Relaxed point defects in SnGe6 (R-3)

Each is one defect in a periodic cell, named by the atoms that it adds and removes. Nearby atoms may have rearranged, and its site needn't be the most stable one. Unless it was free, the lattice is the bulk crystal's, which may come from another functional.

One Sn vacancy (Ge48Sn7, charge -2), loosely relaxed in r2SCAN+rVV10:
55
Lattice="-5.4091 -9.3688 0 5.4091 -9.3688 0 0 -6.2459 13.3407" pbc="T T T"
Ge 1.676 -8.067 1.152
Ge -2.477 -6.866 1.155
Ge 0.717 -3.723 1.178
Ge -0.731 -14.908 1.286
Ge 2.448 -11.949 1.321
Ge -1.597 -10.687 1.326
Ge 4.081 -8.003 1.939
Sn -0.043 -6.181 1.93
Ge 1.615 -14.296 2.002
Ge -2.325 -13.02 1.981
Ge 0.772 -10.21 1.992
Ge -3.478 -9.127 1.969
Ge 4.756 -11.086 2.121
Ge -1.483 -17.022 4.483
Ge 1.628 -14.407 4.472
Ge -2.437 -13.006 4.455
Ge 0.826 -10.163 4.473
Ge -3.111 -9.022 4.489
Ge 4.59 -11.559 4.598
Sn -0.016 -6.253 4.7
Ge 0.832 -16.561 5.338
Sn 0.014 -12.507 5.256
Ge -2.934 -15.21 5.412
Ge -3.878 -11.204 5.376
Ge 3.093 -9.772 5.422
Ge -0.836 -8.604 5.446
Ge 3.796 -13.715 5.482
Ge 0.823 -16.412 7.828
Ge -3.784 -11.278 7.84
Ge -3.066 -15.236 7.899
Ge 2.949 -9.804 7.889
Ge -0.838 -8.464 7.941
Ge 3.881 -13.781 7.956
Sn -0.008 -12.488 8.035
Sn 0.022 -18.745 8.633
Ge 3.108 -15.991 8.746
Ge -4.574 -13.429 8.698
Ge -0.803 -14.832 8.827
Ge 1.494 -8.009 8.759
Ge 2.434 -11.993 8.864
Ge -1.612 -10.6 8.86
Ge 3.118 -16.017 11.247
Ge -4.643 -13.429 11.183
Ge -0.838 -14.721 11.303
Ge 2.333 -12.049 11.333
Ge -1.546 -10.662 11.331
Ge 1.495 -7.977 11.255
Sn 0.004 -18.722 11.402
Ge 1.519 -14.294 12.03
Ge -2.37 -12.897 12.034
Ge 0.804 -10.2 12.055
Ge -0.752 -21.094 12.157
Ge 2.446 -18.2 12.196
Ge -1.645 -16.864 12.192
Sn 0.013 -6.17 12.634

One Sn vacancy (Ge48Sn7, charge -4), loosely relaxed in r2SCAN+rVV10:
55
Lattice="-5.4091 -9.3688 0 5.4091 -9.3688 0 0 -6.2459 13.3407" pbc="T T T"
Ge 1.73 -8.102 1.194
Ge -2.485 -6.85 1.195
Ge 0.716 -3.798 1.197
Ge -0.806 -14.846 1.337
Ge -1.629 -10.643 1.346
Ge 2.468 -12.011 1.365
Ge 4.831 -11.038 1.916
Sn 0 -6.24 1.9
Ge -1.232 -17.267 1.969
Ge 1.57 -14.274 1.971
Ge -2.322 -12.956 1.965
Ge 0.8 -10.241 1.969
Ge -3.486 -9.061 1.973
Ge -1.52 -16.957 4.491
Ge 1.617 -14.393 4.457
Ge -2.459 -12.978 4.453
Ge 4.578 -11.547 4.455
Ge 0.814 -10.146 4.46
Ge -3.124 -8.989 4.502
Sn -0.022 -6.24 4.68
Ge 0.809 -16.534 5.349
Sn 0.004 -12.494 5.251
Ge -2.95 -15.177 5.45
Ge -3.914 -11.183 5.355
Ge 3.106 -9.762 5.363
Ge 3.803 -13.682 5.45
Ge -0.846 -8.584 5.456
Ge 0.819 -16.408 7.829
Ge -3.804 -11.288 7.834
Ge 2.951 -9.821 7.841
Ge -3.085 -15.22 7.932
Ge 3.883 -13.799 7.929
Ge -0.83 -8.469 7.945
Sn -0.011 -12.489 8.035
Sn 0.012 -18.746 8.634
Ge 3.104 -16.005 8.75
Ge -4.594 -13.425 8.76
Ge 1.514 -8.035 8.757
Ge -0.807 -14.831 8.851
Ge 2.446 -12.009 8.853
Ge -1.622 -10.604 8.866
Ge 3.124 -16.052 11.247
Ge 1.498 -8.028 11.247
Ge -0.828 -14.726 11.334
Ge -4.656 -13.458 11.261
Ge 2.34 -12.087 11.325
Ge -1.533 -10.681 11.34
Sn 0.005 -18.737 11.405
Ge 1.553 -14.324 12.055
Ge -2.365 -12.903 12.061
Ge 0.839 -10.249 12.055
Ge -0.76 -21.092 12.192
Ge 2.445 -18.229 12.212
Ge -1.647 -16.874 12.2
Sn 0.014 -6.273 12.653

One Sn vacancy (Ge48Sn7, charge -1, atomic moments summing to 0.6 μB), loosely relaxed in r2SCAN+rVV10:
55
Lattice="-5.4091 -9.3688 0 5.4091 -9.3688 0 0 -6.2459 13.3407" pbc="T T T"
Ge -2.437 -6.821 1.14
Ge 1.663 -8.068 1.167
Ge 0.736 -3.726 1.159
Ge -0.743 -14.909 1.3
Ge 2.383 -11.982 1.32
Ge -1.585 -10.703 1.292
Ge -3.394 -9.076 1.9
Sn -0.022 -6.158 1.936
Ge 1.596 -14.32 2.008
Ge -2.324 -13.013 1.98
Ge 0.754 -10.208 1.99
Ge 4.034 -7.987 1.998
Ge 4.662 -11.191 2.113
Ge -2.448 -12.999 4.448
Ge -1.499 -17.001 4.528
Ge 1.619 -14.401 4.474
Ge 0.806 -10.155 4.464
Ge -3.153 -9.013 4.469
Ge 4.579 -11.553 4.605
Sn -0.018 -6.249 4.699
Sn 0.002 -12.5 5.245
Ge 0.83 -16.549 5.351
Ge -2.948 -15.188 5.431
Ge -3.886 -11.2 5.362
Ge 3.075 -9.766 5.418
Ge -0.858 -8.596 5.423
Ge 3.79 -13.718 5.478
Ge -3.786 -11.278 7.837
Ge 0.834 -16.412 7.852
Ge -3.07 -15.232 7.915
Ge 2.948 -9.815 7.88
Ge -0.85 -8.465 7.931
Ge 3.88 -13.779 7.964
Sn -0.006 -12.49 8.031
Sn 0.02 -18.748 8.622
Ge -4.58 -13.428 8.715
Ge 1.491 -8.02 8.736
Ge 3.131 -15.99 8.774
Ge -0.8 -14.832 8.832
Ge 2.434 -11.996 8.87
Ge -1.611 -10.6 8.851
Ge -4.614 -13.383 11.21
Ge 1.527 -8.007 11.233
Ge 3.116 -16.031 11.3
Ge -0.823 -14.722 11.302
Ge 2.339 -12.066 11.336
Ge -1.523 -10.652 11.32
Sn 0.011 -18.739 11.394
Ge -2.332 -12.878 12.027
Ge 0.825 -10.21 12.044
Ge 1.528 -14.297 12.052
Ge -0.759 -21.091 12.179
Ge 2.448 -18.219 12.202
Ge -1.622 -16.871 12.171
Sn 0.095 -6.182 12.601

One Sn vacancy (Ge48Sn7, charge -3, atomic moments summing to 0.6 μB), loosely relaxed in r2SCAN+rVV10:
55
Lattice="-5.4091 -9.3688 0 5.4091 -9.3688 0 0 -6.2459 13.3407" pbc="T T T"
Ge 1.699 -8.074 1.173
Ge -2.484 -6.865 1.176
Ge 0.725 -3.756 1.182
Ge -0.759 -14.873 1.309
Ge 2.465 -11.972 1.339
Ge -1.605 -10.671 1.335
Sn -0.027 -6.202 1.917
Ge -1.298 -17.305 1.974
Ge 1.601 -14.282 1.988
Ge -2.319 -12.992 1.976
Ge 4.808 -11.039 2.002
Ge 0.789 -10.221 1.98
Ge -3.478 -9.111 1.98
Ge -1.507 -16.984 4.5
Ge 1.623 -14.4 4.467
Ge -2.449 -12.992 4.457
Ge 4.584 -11.546 4.515
Ge 0.815 -10.152 4.467
Ge -3.119 -9.008 4.503
Sn -0.023 -6.246 4.693
Ge 0.819 -16.547 5.345
Sn 0.009 -12.5 5.254
Ge -2.948 -15.19 5.436
Ge -3.899 -11.195 5.366
Ge 3.096 -9.768 5.391
Ge 3.801 -13.692 5.46
Ge -0.845 -8.593 5.454
Ge 0.818 -16.41 7.828
Ge -3.797 -11.286 7.839
Ge -3.079 -15.229 7.919
Ge 3.88 -13.79 7.939
Ge 2.95 -9.816 7.862
Ge -0.835 -8.467 7.944
Sn -0.011 -12.49 8.037
Sn 0.016 -18.747 8.631
Ge 3.103 -15.998 8.743
Ge -4.587 -13.43 8.732
Ge -0.807 -14.832 8.841
Ge 1.505 -8.028 8.754
Ge 2.44 -12.003 8.859
Ge -1.619 -10.603 8.863
Ge 3.123 -16.036 11.241
Ge -4.649 -13.449 11.226
Ge 1.499 -8.004 11.243
Ge -0.831 -14.725 11.321
Ge 2.338 -12.071 11.329
Ge -1.538 -10.674 11.336
Sn 0.006 -18.733 11.403
Ge 1.54 -14.31 12.041
Ge -2.367 -12.902 12.049
Ge 0.826 -10.225 12.05
Ge -0.754 -21.096 12.173
Ge 2.445 -18.215 12.2
Ge -1.645 -16.872 12.195
Sn 0.015 -6.235 12.64

One Ge vacancy (Ge47Sn8, charge -2), loosely relaxed in r2SCAN+rVV10:
55
Lattice="-5.4091 -9.3688 0 5.4091 -9.3688 0 0 -6.2459 13.3407" pbc="T T T"
Ge -2.617 -7.085 1.105
Ge 1.653 -8.137 1.177
Ge 0.777 -3.933 1.166
Ge 2.441 -12.034 1.31
Ge -0.798 -14.654 1.355
Ge -1.745 -10.294 1.549
Sn 0.576 -18.455 1.645
Sn -0.141 -6.338 1.904
Ge 1.635 -14.366 1.986
Ge -2.364 -12.792 2.021
Ge 0.778 -10.29 1.984
Ge -1.539 -16.875 2.156
Ge -0.666 -2.166 2.155
Ge -3.178 -9.112 4.224
Ge 1.604 -14.436 4.461
Ge -2.488 -13.006 4.487
Ge 0.808 -10.183 4.459
Ge -1.525 -16.951 4.632
Ge 4.595 -11.635 4.634
Sn -0.046 -6.305 4.678
Sn -0.007 -12.531 5.243
Ge 0.87 -16.62 5.307
Ge -3.884 -11.19 5.386
Ge 3.083 -9.804 5.371
Ge -0.921 -8.65 5.376
Ge -3.004 -15.184 5.486
Ge 3.773 -13.775 5.488
Ge 0.825 -16.441 7.796
Ge -3.813 -11.253 7.844
Ge 2.974 -9.845 7.84
Ge -0.85 -8.505 7.897
Ge -3.088 -15.221 7.953
Ge 3.865 -13.818 7.954
Sn -0.01 -12.515 8.021
Sn 0.005 -18.73 8.684
Ge 3.1 -16.036 8.722
Ge -4.604 -13.4 8.693
Ge 1.51 -8.058 8.702
Ge -0.787 -14.859 8.818
Ge 2.434 -12.021 8.845
Ge -1.617 -10.628 8.835
Ge 3.017 -16.062 11.21
Ge -4.617 -13.272 11.153
Ge 1.61 -8.071 11.193
Ge -0.833 -14.721 11.289
Ge 2.333 -12.061 11.313
Ge -1.527 -10.663 11.297
Sn -0.041 -18.663 11.468
Ge 1.528 -14.284 12.044
Ge -2.33 -12.883 12.017
Ge 0.818 -10.232 12.036
Ge -0.795 -21.032 12.209
Ge 2.453 -18.239 12.191
Sn 0.042 -6.199 12.151
Ge -1.654 -16.782 12.34

One Ge vacancy (Ge47Sn8, charge -4), loosely relaxed in r2SCAN+rVV10:
55
Lattice="-5.4091 -9.3688 0 5.4091 -9.3688 0 0 -6.2459 13.3407" pbc="T T T"
Ge 2.004 -8.12 1.24
Ge -2.392 -6.762 1.207
Ge 0.787 -3.891 1.223
Ge -1.563 -10.687 1.341
Ge 2.312 -12.111 1.352
Sn -0.397 -18.282 1.626
Ge -0.962 -15.24 1.598
Sn 0.125 -6.342 1.894
Ge 1.461 -14.361 1.988
Ge -2.249 -13.007 1.96
Ge 0.817 -10.187 1.959
Ge 4.604 -11.553 2.126
Ge -3.12 -8.938 2.095
Ge -1.508 -16.905 4.158
Ge 1.629 -14.411 4.471
Ge -2.464 -13.006 4.452
Ge 0.839 -10.178 4.455
Ge 4.554 -11.578 4.614
Ge -3.079 -8.958 4.582
Sn 0.025 -6.249 4.682
Sn 0 -12.51 5.241
Ge 0.753 -16.545 5.316
Ge -3.877 -11.186 5.33
Ge 3.124 -9.667 5.322
Ge -2.894 -15.231 5.44
Ge 3.801 -13.742 5.493
Ge -0.786 -8.593 5.47
Ge 0.79 -16.448 7.804
Ge -3.809 -11.279 7.805
Ge 2.951 -9.856 7.798
Ge -3.09 -15.232 7.918
Ge 3.872 -13.818 7.966
Sn -0.004 -12.514 8.025
Ge -0.82 -8.494 7.954
Sn -0.012 -18.775 8.66
Ge 3.072 -16.047 8.715
Ge -4.579 -13.421 8.716
Ge 1.531 -8.062 8.732
Ge -0.813 -14.852 8.835
Ge 2.439 -12.018 8.871
Ge -1.621 -10.634 8.852
Ge 2.98 -16.103 11.187
Ge -4.668 -13.328 11.199
Ge 1.565 -8.122 11.216
Ge -0.827 -14.749 11.309
Ge 2.347 -12.122 11.346
Ge -1.551 -10.715 11.327
Sn -0.038 -18.821 11.445
Ge 1.515 -14.336 12.11
Ge -2.363 -12.942 12.065
Ge 0.817 -10.291 12.075
Ge 2.42 -18.28 12.206
Ge -1.621 -16.886 12.208
Sn -0.016 -6.256 12.156
Ge -0.808 -21.14 12.378

One Ge vacancy (Ge47Sn8, charge -3, atomic moments summing to 0.6 μB), loosely relaxed in r2SCAN+rVV10:
55
Lattice="-5.4091 -9.3688 0 5.4091 -9.3688 0 0 -6.2459 13.3407" pbc="T T T"
Ge 1.65 -8.142 1.184
Ge -2.603 -7.103 1.171
Ge 0.774 -3.935 1.19
Ge 2.394 -12.042 1.324
Ge -0.807 -14.683 1.357
Ge -1.813 -10.312 1.53
Sn -4.817 -9.168 1.63
Sn -0.123 -6.321 1.887
Ge 1.631 -14.362 1.965
Ge -2.347 -12.806 2.014
Ge 0.73 -10.284 1.973
Ge -1.509 -16.92 2.134
Ge 4.697 -11.538 2.138
Ge -3.135 -9.061 4.207
Ge 1.6 -14.429 4.452
Ge -2.487 -12.996 4.483
Ge 0.8 -10.169 4.455
Ge -1.517 -16.947 4.619
Ge 4.605 -11.629 4.619
Sn -0.043 -6.303 4.672
Sn -0.004 -12.522 5.236
Ge 0.876 -16.617 5.314
Ge -3.866 -11.151 5.362
Ge 3.086 -9.803 5.355
Ge -0.914 -8.641 5.415
Ge -3.003 -15.179 5.481
Ge 3.777 -13.765 5.482
Ge 0.812 -16.429 7.794
Ge -3.808 -11.253 7.827
Ge 2.974 -9.844 7.829
Ge -0.832 -8.491 7.914
Ge -3.086 -15.215 7.951
Ge 3.869 -13.816 7.954
Sn -0.016 -12.504 8.017
Sn 0.007 -18.733 8.67
Ge 3.092 -16.035 8.719
Ge -4.597 -13.392 8.707
Ge 1.521 -8.057 8.712
Ge -0.789 -14.846 8.829
Ge 2.432 -12.019 8.845
Ge -1.617 -10.615 8.845
Ge 3.014 -16.064 11.199
Ge -4.607 -13.283 11.176
Ge 1.618 -8.076 11.191
Ge -0.843 -14.714 11.304
Ge 2.331 -12.063 11.317
Ge -1.527 -10.669 11.307
Sn -0.036 -18.669 11.454
Ge 1.527 -14.29 12.048
Ge 0.822 -10.231 12.05
Ge -2.326 -12.875 12.074
Sn 0.031 -6.212 12.146
Ge -0.792 -21.038 12.209
Ge 2.452 -18.24 12.195
Ge -1.643 -16.794 12.33

One interstitial Sn atom (Ge48Sn9, charge +2), loosely relaxed in r2SCAN+rVV10:
57
Lattice="-5.4091 -9.3688 0 5.4091 -9.3688 0 0 -6.2459 13.3407" pbc="T T T"
Ge -2.324 -6.38 0.982
Ge 1.588 -8.042 1.105
Ge 0.87 -3.862 1.097
Ge -0.695 -14.825 1.222
Ge 2.224 -11.988 1.242
Ge -1.448 -10.713 1.233
Sn -0.178 -18.685 1.276
Ge 1.543 -14.205 2.025
Ge -2.153 -13.012 1.984
Ge 0.829 -10.153 2.035
Sn 0.068 -6.147 1.974
Sn -2.94 -8.609 2.111
Ge -1.69 -16.821 2.203
Ge 4.509 -11.695 2.151
Ge -3.779 -11.12 2.844
Ge 1.638 -14.371 4.475
Ge -2.377 -12.999 4.534
Ge 0.814 -10.13 4.489
Ge -1.531 -16.916 4.646
Ge 4.57 -11.585 4.678
Sn -0.006 -6.217 4.727
Ge -3.075 -8.932 4.771
Sn 0.067 -12.469 5.289
Ge 0.8 -16.468 5.383
Ge 3.076 -9.743 5.372
Ge -2.967 -15.149 5.526
Ge 3.794 -13.725 5.526
Ge -3.869 -11.199 5.527
Ge -0.762 -8.552 5.525
Ge 0.798 -16.357 7.832
Ge 2.976 -9.823 7.821
Ge -3.058 -15.174 7.975
Ge 3.871 -13.776 7.98
Ge -3.79 -11.23 7.973
Ge -0.795 -8.418 7.972
Sn 0.002 -12.453 8.052
Sn 0.002 -18.688 8.604
Ge 3.079 -15.991 8.674
Ge -4.594 -13.399 8.706
Ge 1.558 -8.018 8.671
Ge -0.792 -14.776 8.839
Ge 2.448 -11.98 8.826
Ge -1.567 -10.544 8.833
Ge 2.975 -16.041 11.124
Ge -4.58 -13.27 11.146
Ge 1.653 -8.089 11.121
Ge -0.786 -14.667 11.294
Ge 2.363 -12.043 11.28
Ge -1.485 -10.596 11.273
Sn 0.03 -18.702 11.359
Ge -2.286 -12.815 11.909
Sn 0.021 -6.23 11.878
Ge 1.562 -14.244 11.995
Ge 0.872 -10.214 11.98
Ge -0.759 -21.04 12.113
Ge 2.462 -18.199 12.139
Ge -1.578 -16.82 12.123

One interstitial Sn atom (Ge48Sn9, charge -2), loosely relaxed in r2SCAN+rVV10:
57
Lattice="-5.4091 -9.3688 0 5.4091 -9.3688 0 0 -6.2459 13.3407" pbc="T T T"
Ge 2.439 -9.079 0.704
Ge 1.023 -4.368 0.978
Ge -2.048 -6.574 1.207
Ge 2.085 -12.143 1.346
Ge -1.697 -10.555 1.287
Sn 0.08 -18.222 1.431
Ge -0.941 -14.591 1.391
Sn 0.729 -6.966 1.609
Ge 0.646 -10.25 1.941
Ge 1.489 -14.458 1.978
Ge -2.449 -12.769 2.039
Ge -2.857 -8.667 2.231
Sn 4.402 -11.283 2.316
Ge 3.434 -7.265 2.252
Ge -0.92 -4.538 2.399
Ge 0.744 -10.02 4.413
Sn 0.013 -6.085 4.423
Ge 1.579 -14.269 4.464
Ge -2.526 -12.82 4.505
Ge -1.618 -16.787 4.68
Ge -3.118 -8.842 4.68
Ge 4.439 -11.424 4.905
Sn -0.032 -12.364 5.217
Ge 0.758 -16.39 5.35
Ge -3.96 -11.043 5.41
Ge -0.806 -8.389 5.425
Ge -3.06 -14.989 5.515
Ge 2.949 -9.595 5.483
Ge 3.764 -13.698 5.574
Ge 0.734 -16.316 7.812
Ge -3.842 -11.131 7.861
Ge 2.849 -9.697 7.917
Ge -0.864 -8.357 7.897
Ge -3.178 -15.084 7.992
Ge 3.823 -13.71 8.001
Sn -0.064 -12.401 7.996
Sn -0.073 -18.635 8.649
Ge 3.042 -15.961 8.64
Ge -0.865 -14.727 8.824
Ge -4.643 -13.254 8.772
Ge 2.385 -11.943 8.823
Ge -1.641 -10.492 8.827
Ge 1.424 -7.911 8.787
Ge 2.962 -16.03 11.065
Ge 0.785 -22.531 11.243
Ge 2.313 -12.043 11.245
Ge 1.547 -8.032 11.227
Ge -0.853 -14.634 11.297
Ge -1.576 -10.591 11.293
Sn -0.029 -18.657 11.419
Ge 0.797 -10.251 11.941
Ge 1.508 -14.256 12.017
Sn -0.04 -6.137 12.004
Ge -2.305 -12.803 12.085
Ge -0.874 -20.975 12.242
Ge 2.426 -18.16 12.222
Ge -1.659 -16.768 12.17

One interstitial Sn atom (Ge48Sn9, charge -4), loosely relaxed in r2SCAN+rVV10:
57
Lattice="-5.4091 -9.3688 0 5.4091 -9.3688 0 0 -6.2459 13.3407" pbc="T T T"
Ge 2.268 -12.17 1.093
Ge 0.839 -4.046 1.069
Ge 1.513 -8.172 1.168
Ge -2.505 -6.765 1.163
Ge -0.855 -14.684 1.26
Ge -1.556 -10.649 1.31
Ge 1.499 -14.335 2.015
Ge -2.351 -12.872 2.017
Ge 0.846 -10.367 2.049
Sn -0.066 -6.295 2.026
Ge -0.837 -2.563 1.99
Sn -0.165 -18.77 2.236
Ge 3.625 -7.353 2.234
Ge -2.985 -8.887 2.302
Ge 2.195 -11.045 4.047
Ge 4.699 -12.133 4.418
Ge 1.476 -14.402 4.504
Ge -2.38 -12.752 4.496
Ge -1.765 -16.507 4.699
Ge -3.001 -8.829 4.806
Sn -0.076 -6.46 4.815
Ge -0.673 -19.15 5.032
Sn 0.116 -12.265 5.111
Ge 0.692 -16.491 5.344
Ge -3.848 -11.09 5.385
Ge 3.678 -13.988 5.522
Ge -3.177 -14.78 5.572
Sn 2.069 -9.013 5.625
Ge -0.667 -8.906 5.646
Ge 0.709 -16.298 7.807
Sn -0.088 -12.426 7.902
Ge -3.831 -11.234 7.852
Ge -3.222 -15.13 8.037
Ge 3.794 -13.757 7.972
Ge 2.738 -9.695 8.039
Ge -0.952 -8.354 8.033
Sn -0.113 -18.69 8.398
Ge 2.963 -15.935 8.802
Ge -0.905 -14.733 8.822
Ge -4.69 -13.328 8.798
Ge 2.324 -11.978 8.83
Ge -1.648 -10.564 8.847
Ge 1.332 -7.912 8.966
Sn -0.124 -18.689 11.199
Ge 0.668 -22.718 11.26
Ge 2.987 -16.029 11.252
Ge -0.897 -14.693 11.302
Ge 2.272 -12.099 11.267
Ge -1.579 -10.709 11.271
Ge 1.406 -7.958 11.388
Ge 2.345 -18.29 12.013
Ge -2.423 -12.897 12.043
Ge 0.787 -10.273 11.982
Ge -0.858 -20.998 12.135
Ge 1.454 -14.29 12.062
Ge -1.695 -16.838 12.189
Sn -0.124 -6.152 12.542

One interstitial Sn atom (Ge48Sn9, charge -1, atomic moments summing to 0.5 μB), relaxed in r2SCAN+rVV10:
57
Lattice="-5.4091 -9.3688 0 5.4091 -9.3688 0 0 -6.2459 13.3407" pbc="T T T"
Ge 2.522 -9.119 0.706
Ge 0.845 -4.06 1.114
Ge -2.195 -6.631 1.186
Ge -0.951 -14.613 1.329
Ge 2.123 -12.082 1.316
Ge -1.641 -10.573 1.305
Sn 0.033 -18.209 1.388
Sn 0.651 -6.893 1.585
Ge 1.442 -14.378 1.989
Ge -2.402 -12.789 2.038
Ge 0.677 -10.155 1.999
Sn 4.578 -11.402 2.104
Ge -2.894 -8.727 2.215
Ge 3.369 -7.221 2.241
Ge -1.138 -4.761 2.574
Ge 1.552 -14.3 4.479
Ge -2.504 -12.853 4.5
Ge 0.751 -10.082 4.467
Sn 0 -6.205 4.572
Ge -1.604 -16.826 4.657
Ge 4.518 -11.477 4.745
Ge -3.111 -8.86 4.662
Sn -0.043 -12.408 5.275
Ge 0.763 -16.421 5.362
Ge -3.931 -11.065 5.392
Ge 3.002 -9.663 5.41
Ge -3.027 -15.021 5.523
Ge 3.761 -13.685 5.531
Ge -0.822 -8.494 5.497
Ge 0.756 -16.309 7.824
Ge -3.821 -11.13 7.842
Ge 2.897 -9.723 7.853
Ge -3.145 -15.09 7.991
Ge 3.836 -13.696 7.984
Sn -0.05 -12.397 8.041
Ge -0.855 -8.355 7.952
Sn -0.052 -18.635 8.629
Ge 3.055 -15.926 8.67
Ge -4.621 -13.253 8.733
Ge 1.472 -7.934 8.749
Ge -0.85 -14.728 8.843
Ge 2.4 -11.918 8.833
Ge -1.636 -10.493 8.849
Ge 2.947 -15.975 11.117
Ge 0.786 -22.512 11.196
Ge 1.573 -8.016 11.203
Ge -0.859 -14.615 11.31
Ge 2.293 -11.989 11.267
Ge -1.577 -10.553 11.31
Sn -0.047 -18.631 11.396
Ge 0.79 -10.193 12.003
Sn -0.017 -6.11 11.96
Ge 1.478 -14.17 12.068
Ge -2.318 -12.771 12.056
Ge -0.867 -20.959 12.196
Ge 2.392 -18.133 12.191
Ge -1.656 -16.745 12.188

One interstitial Sn atom (Ge48Sn9, charge -3, atomic moments summing to 0.6 μB), loosely relaxed in r2SCAN+rVV10:
57
Lattice="-5.4091 -9.3688 0 5.4091 -9.3688 0 0 -6.2459 13.3407" pbc="T T T"
Ge 2.308 -12.224 0.975
Ge -2.484 -6.777 1.146
Ge 0.828 -4.053 1.076
Ge 1.564 -8.149 1.18
Ge -0.854 -14.72 1.265
Ge -1.51 -10.692 1.296
Ge 0.908 -10.411 1.838
Ge -0.851 -2.539 1.914
Ge 1.499 -14.353 1.991
Ge -2.349 -12.897 1.992
Sn -0.059 -6.3 2.03
Sn -0.071 -18.8 2.313
Ge -1.74 -16.763 2.279
Ge -2.877 -8.908 2.322
Ge 1.671 -11.027 4.044
Ge 3.92 -11.995 4.233
Ge -2.523 -12.755 4.441
Ge 1.358 -14.593 4.46
Ge -1.813 -16.471 4.738
Ge -2.707 -8.794 4.821
Sn -0.102 -6.236 4.809
Ge -0.434 -19.299 5.086
Sn -0.053 -12.545 5.181
Ge 0.661 -16.717 5.375
Ge -3.684 -10.944 5.43
Ge 3.487 -13.973 5.528
Ge -3.217 -14.741 5.6
Sn 2.192 -9.117 5.626
Ge -0.451 -8.648 5.742
Ge 0.725 -16.288 7.819
Ge -3.761 -11.207 7.872
Ge 3.8 -13.725 7.955
Sn -0.066 -12.406 7.953
Ge -3.199 -15.09 8.053
Ge 2.74 -9.686 8.089
Ge -0.909 -8.294 8.112
Sn -0.097 -18.694 8.361
Ge 2.976 -15.887 8.816
Ge -0.883 -14.722 8.834
Ge -4.677 -13.292 8.786
Ge 2.348 -11.972 8.855
Ge -1.611 -10.527 8.857
Ge 1.373 -7.864 8.994
Ge 0.67 -22.709 11.247
Sn -0.128 -18.719 11.168
Ge 3.005 -16.02 11.271
Ge -0.881 -14.701 11.308
Ge 2.28 -12.094 11.291
Ge -1.544 -10.729 11.265
Ge 1.445 -7.95 11.422
Ge 2.35 -18.308 11.917
Ge -2.412 -12.906 12.029
Ge 0.794 -10.264 11.989
Ge -0.849 -21.006 12.146
Ge 1.461 -14.286 12.078
Ge -1.644 -16.854 12.188
Sn -0.092 -6.136 12.559

One interstitial Ge atom (Ge49Sn8, charge -2), loosely relaxed in r2SCAN+rVV10:
57
Lattice="-5.4091 -9.3688 0 5.4091 -9.3688 0 0 -6.2459 13.3407" pbc="T T T"
Ge 1.567 -8.095 1.127
Ge -2.44 -6.672 1.088
Ge 0.904 -3.939 1.153
Sn -0.086 -18.748 1.322
Ge -0.702 -14.874 1.254
Ge 2.35 -12.013 1.298
Ge -1.429 -10.805 1.26
Ge -2.167 -13.074 1.91
Sn -0.026 -6.23 1.909
Ge 1.582 -14.214 1.969
Ge 0.841 -10.241 2.001
Ge -0.738 -2.373 2.148
Ge 3.715 -7.528 2.171
Ge -3.35 -10.417 2.654
Ge 1.619 -17.133 2.757
Ge 1.606 -14.305 4.444
Ge -2.386 -12.994 4.399
Ge 0.853 -10.165 4.463
Ge -1.59 -16.899 4.645
Ge 4.637 -11.584 4.62
Sn -0.047 -6.192 4.681
Ge -3.03 -8.958 4.831
Ge 0.75 -16.444 5.346
Sn 0.001 -12.472 5.291
Ge 3.109 -9.787 5.334
Ge -3.823 -11.25 5.363
Ge -3.008 -15.107 5.482
Ge 3.756 -13.698 5.492
Ge -0.701 -8.569 5.485
Ge 0.758 -16.342 7.813
Ge -3.766 -11.272 7.842
Ge 2.999 -9.839 7.797
Ge -3.077 -15.187 7.947
Ge 3.869 -13.798 7.95
Ge -0.79 -8.447 7.95
Sn -0.019 -12.457 8.063
Sn 0.048 -18.73 8.587
Ge 3.07 -16.016 8.671
Ge -4.598 -13.399 8.701
Ge 1.565 -8.046 8.686
Ge 2.448 -11.997 8.83
Ge -0.814 -14.787 8.872
Ge -1.608 -10.56 8.857
Ge 3.021 -16.067 11.139
Ge -4.563 -13.274 11.133
Ge 1.678 -8.136 11.148
Sn 0.049 -18.717 11.349
Ge -0.788 -14.675 11.305
Ge 2.374 -12.068 11.293
Ge -1.491 -10.615 11.291
Sn 0.082 -6.243 11.913
Ge 1.568 -14.29 12.008
Ge -2.284 -12.859 11.98
Ge 0.857 -10.266 12.033
Ge -0.747 -21.069 12.146
Ge 2.472 -18.22 12.179
Ge -1.558 -16.848 12.16
